Relaxed surfaces of BaS3Th3Ru (P4/mmm)

Miller indices refer to the conventional cell with roughly a = 4.2 Å, c = 11.7 Å. A slab's termination, or an adsorbate's site, needn't be the most stable one. Unless it was free, the lattice is the bulk crystal's, which may come from another functional.

A (001) slab with BaS beyond the crystal's formula (Ba2RuS4Th3), relaxed in r2SCAN+rVV10:
10
Lattice="4.1705 0 0 0 4.1705 0 0 0 27.539" pbc="T T F"
Ba 0 0 7.641
S 2.085 2.085 8.192
S 0 0 10.794
Th 2.085 2.085 11.052
Th 0 0 13.77
Ru 2.085 2.085 13.77
Th 2.085 2.085 16.487
S 0 0 16.745
S 2.085 2.085 19.347
Ba 0 0 19.898

A (001) slab with RuS2Th3 beyond the crystal's formula (BaRu2S5Th6), relaxed in r2SCAN+rVV10:
14
Lattice="4.1705 0 0 0 4.1705 0 0 0 33.2492" pbc="T T F"
S 0 0 7.712
Th 2.085 2.085 8.04
Ru 2.085 2.085 10.615
Th 0 0 10.689
S 0 0 13.595
Th 2.085 2.085 13.564
Ba 0 0 16.625
S 2.085 2.085 16.625
S 0 0 19.654
Th 2.085 2.085 19.685
Th 0 0 22.56
Ru 2.085 2.085 22.634
Th 2.085 2.085 25.209
S 0 0 25.537
